Relaxed surfaces of Ti (P63/mmc)

Miller indices refer to the conventional cell with roughly a = 3.0 Å, c = 4.7 Å. A slab's termination, or an adsorbate's site, needn't be the most stable one. Unless it was free, the lattice is the bulk crystal's, which may come from another functional.

A (10-11) slab with Cl added as an adsorbate (ClTi16), relaxed in RPBE with the first 8 atoms held:
17
Lattice="1.4833 5.353 0 -5.9333 0 0 0 0 21.8375" pbc="T T F"
Ti -2.967 2.227 6.202
Ti 0 2.227 6.202
Ti -4.45 4.648 6.584
Ti -1.483 4.648 6.584
Ti -4.45 1.07 8.329
Ti -1.483 1.07 8.329
Ti -2.967 3.525 8.703
Ti 0 3.525 8.703
Ti -4.451 5.113 10.649
Ti -1.479 5.141 10.638
Ti -4.454 2.223 11.047
Ti -1.497 2.266 10.966
Ti -2.921 3.98 12.726
Ti -0.049 3.993 12.698
Ti -0.082 1.134 13.153
Ti -2.926 1.155 13.152
Cl -4.489 0.261 14.892

A (10-11) slab with Cl added as an adsorbate (ClTi16), relaxed in RPBE with the first 8 atoms held:
17
Lattice="1.4833 5.353 0 -5.9333 0 0 0 0 21.8375" pbc="T T F"
Ti -2.967 2.227 6.202
Ti 0 2.227 6.202
Ti -4.45 4.648 6.584
Ti -1.483 4.648 6.584
Ti -4.45 1.07 8.329
Ti -1.483 1.07 8.329
Ti -2.967 3.525 8.703
Ti 0 3.525 8.703
Ti -4.45 5.13 10.657
Ti -1.483 5.122 10.661
Ti -4.447 2.233 10.929
Ti -1.474 2.245 11.028
Ti -2.929 4.012 12.848
Ti -0.022 4.006 12.841
Ti 0.049 1.108 13.122
Ti -2.968 1.092 13.16
Cl -4.432 2.69 14.689

A (10-11) slab with F added as an adsorbate (FTi16), relaxed in r2SCAN with the first 8 atoms held:
17
Lattice="1.4678 5.2887 0 -5.871 0 0 0 0 21.7593" pbc="T T F"
Ti -2.936 2.21 6.191
Ti 0 2.21 6.191
Ti -4.403 4.586 6.576
Ti -1.468 4.586 6.576
Ti -4.403 1.051 8.31
Ti -1.468 1.051 8.31
Ti -2.936 3.469 8.687
Ti 0 3.469 8.687
Ti -4.401 5.036 10.595
Ti -1.47 5.062 10.598
Ti -1.48 2.216 10.914
Ti -4.396 2.188 10.975
Ti -0.038 3.915 12.612
Ti -2.892 3.908 12.676
Ti -2.912 1.101 13.081
Ti -0.043 1.081 13.073
F -4.421 0.259 14.151

A (10-11) slab with F added as an adsorbate (FTi16), relaxed in r2SCAN with the first 8 atoms held:
17
Lattice="1.4678 5.2887 0 -5.871 0 0 0 0 21.7593" pbc="T T F"
Ti -2.936 2.21 6.191
Ti 0 2.21 6.191
Ti -4.403 4.586 6.576
Ti -1.468 4.586 6.576
Ti -4.403 1.051 8.31
Ti -1.468 1.051 8.31
Ti -2.936 3.469 8.687
Ti 0 3.469 8.687
Ti -4.385 5.059 10.558
Ti -1.493 5.053 10.636
Ti -4.401 2.242 10.9
Ti -1.471 2.19 11.001
Ti 0.002 3.942 12.767
Ti 0.054 1.069 12.922
Ti -2.944 3.901 12.86
Ti -3.053 0.996 13.117
F -1.434 4.494 14.17
